Relaxed structures: F-43m GaAs(110) on Pbam Bi2Al4O9(100)

2 cells of GaAs(110) on 1 of Bi2Al4O9(100), with [001] along [001]; the film is strained by +1.4% and +0.5% in the plane and −0.3% along its normal. The learned potential PET-MAD placed the film on the substrate, for up to three pairs of terminations. DFT then relaxed up to 6 Å on each side of the interface, with the rest of the substrate held and the rest of the film rigid, and the same atoms of each slab alone.

The interface (20 Al, 24 As, 10 Bi, 24 Ga and 45 O atoms), relaxed in r2SCAN+rVV10:
123
Lattice="5.6766 0 0 0 8.1016 0 0 0 57.6" pbc="T T F"
Bi 0.001 1.064 6.895
O 0.001 7.503 8.108
O 1.371 1.789 8.219
O 4.304 1.779 8.223
O 2.837 7.452 8.309
Al 2.838 2.262 8.992
Al 1.436 7.83 9.273
Al 4.241 7.832 9.27
O 2.837 3.84 9.613
O 5.676 0.478 10.346
O 2.834 0.953 10.313
O 1.448 6.399 10.415
O 4.227 6.402 10.415
Al 2.839 5.299 10.538
Bi 0 2.693 10.664
Bi 5.676 6.749 11.939
Al 2.837 1.318 12.084
O 0 4.592 12.127
O 2.838 4.758 12.207
O 1.407 2.356 12.263
O 4.268 2.356 12.26
O 2.838 0 13.228
Al 1.477 4.051 13.228
Al 4.199 4.051 13.228
O 1.421 5.721 14.201
O 4.256 5.721 14.201
O 2.838 3.345 14.285
O 0 3.496 14.329
Al 2.838 6.788 14.373
Bi 0 1.337 14.512
Bi 0 5.388 15.791
Al 2.838 2.737 15.931
O 2.838 7.396 16.018
O 0 7.547 15.974
O 1.421 1.67 16.102
O 4.256 1.67 16.102
Al 1.477 0 17.076
Al 4.199 0 17.076
O 2.838 4.051 17.076
O 1.421 6.432 18.049
O 4.256 6.432 18.049
O 2.838 0.706 18.133
O 0 0.554 18.177
Al 2.838 5.364 18.22
Bi 0 2.713 18.36
Bi 0 6.764 19.639
Al 2.838 1.313 19.779
O 0 4.605 19.822
O 1.421 2.381 19.95
O 4.256 2.381 19.95
O 2.838 4.757 19.866
O 2.838 0 20.923
Al 1.477 4.051 20.923
Al 4.199 4.051 20.923
O 2.84 3.318 21.942
O 1.415 5.73 21.9
O 4.256 5.734 21.913
O 5.676 3.506 22.04
Al 2.832 6.786 22.053
Bi 0.013 1.341 22.232
Bi 5.675 5.376 23.503
Al 2.858 2.736 23.596
O 0.021 7.606 23.722
O 4.24 1.631 23.777
O 1.463 1.651 23.782
O 2.819 7.232 23.811
O 2.876 4.188 24.536
Al 1.423 0.133 24.849
Al 4.317 0.116 24.874
Al 2.856 5.79 25.065
O 1.385 6.425 25.703
O 4.321 6.447 25.662
O 2.878 0.75 25.856
O 0.044 0.522 26.105
Bi 0.093 6.845 27.321
Ga 2.807 1.328 27.588
As 1.994 3.551 28.179
As 2.467 7.359 28.808
Ga 3.58 5.149 29.028
As 5.14 1.282 30.295
Ga 1.027 3.159 30.491
As 5.37 5.288 30.639
Ga 0.959 7.516 30.732
Ga 3.95 1.284 32.459
As 2.454 3.256 32.51
Ga 3.824 5.289 32.576
As 2.494 7.365 32.602
As 5.302 1.264 34.531
Ga 1.033 3.289 34.531
As 5.302 5.315 34.531
Ga 1.033 7.34 34.531
Ga 3.871 1.264 36.523
As 2.464 3.29 36.523
Ga 3.871 5.314 36.523
As 2.464 7.34 36.523
As 5.302 1.264 38.515
Ga 1.033 3.289 38.515
As 5.302 5.315 38.515
Ga 1.033 7.34 38.515
Ga 3.871 1.264 40.507
As 2.464 3.29 40.507
Ga 3.871 5.314 40.507
As 2.464 7.34 40.507
As 5.302 1.264 42.499
Ga 1.033 3.289 42.499
As 5.302 5.315 42.499
Ga 1.033 7.34 42.499
Ga 3.871 1.264 44.491
As 2.464 3.29 44.491
Ga 3.871 5.314 44.491
As 2.464 7.34 44.491
As 5.277 1.264 46.495
Ga 1.018 3.289 46.466
As 5.277 5.315 46.495
Ga 1.018 7.34 46.466
As 2.474 3.286 48.459
As 2.474 7.337 48.459
Ga 3.884 1.261 48.551
Ga 3.884 5.312 48.551
Ga 0.628 3.284 50.029
Ga 0.628 7.334 50.029
As 5.123 1.257 50.691
As 5.123 5.308 50.691

The strained slab of F-43m GaAs(110) alone (24 As and 24 Ga atoms), relaxed in r2SCAN+rVV10:
48
Lattice="5.6766 0 0 0 8.1016 0 0 0 35.84" pbc="T T F"
As 2.303 3.258 6.741
As 2.302 7.309 6.741
Ga 3.485 1.233 7.4
Ga 3.484 5.285 7.4
Ga 1.066 3.263 8.88
Ga 1.066 7.314 8.88
As 5.331 1.237 8.969
As 5.332 5.29 8.969
As 2.464 3.267 10.935
As 2.464 7.317 10.935
Ga 3.882 1.241 10.964
Ga 3.882 5.292 10.963
As 5.323 1.24 12.939
Ga 1.054 3.265 12.94
As 5.323 5.291 12.939
Ga 1.054 7.316 12.94
Ga 3.892 1.24 14.931
As 2.485 3.266 14.931
Ga 3.892 5.291 14.931
As 2.485 7.317 14.931
As 5.323 1.24 16.923
Ga 1.054 3.265 16.923
As 5.323 5.291 16.923
Ga 1.054 7.316 16.923
Ga 3.892 1.24 18.915
As 2.485 3.266 18.915
Ga 3.892 5.291 18.915
As 2.485 7.317 18.915
As 5.323 1.24 20.907
Ga 1.054 3.265 20.907
As 5.323 5.291 20.907
Ga 1.054 7.316 20.907
Ga 3.892 1.24 22.899
As 2.485 3.266 22.899
Ga 3.892 5.291 22.899
As 2.485 7.317 22.899
As 5.299 1.24 24.904
Ga 1.04 3.266 24.875
As 5.299 5.291 24.904
Ga 1.04 7.316 24.875
As 2.495 3.263 26.868
As 2.495 7.313 26.868
Ga 3.905 1.238 26.959
Ga 3.905 5.288 26.959
Ga 0.649 3.26 28.438
Ga 0.649 7.311 28.438
As 5.144 1.233 29.099
As 5.144 5.284 29.099
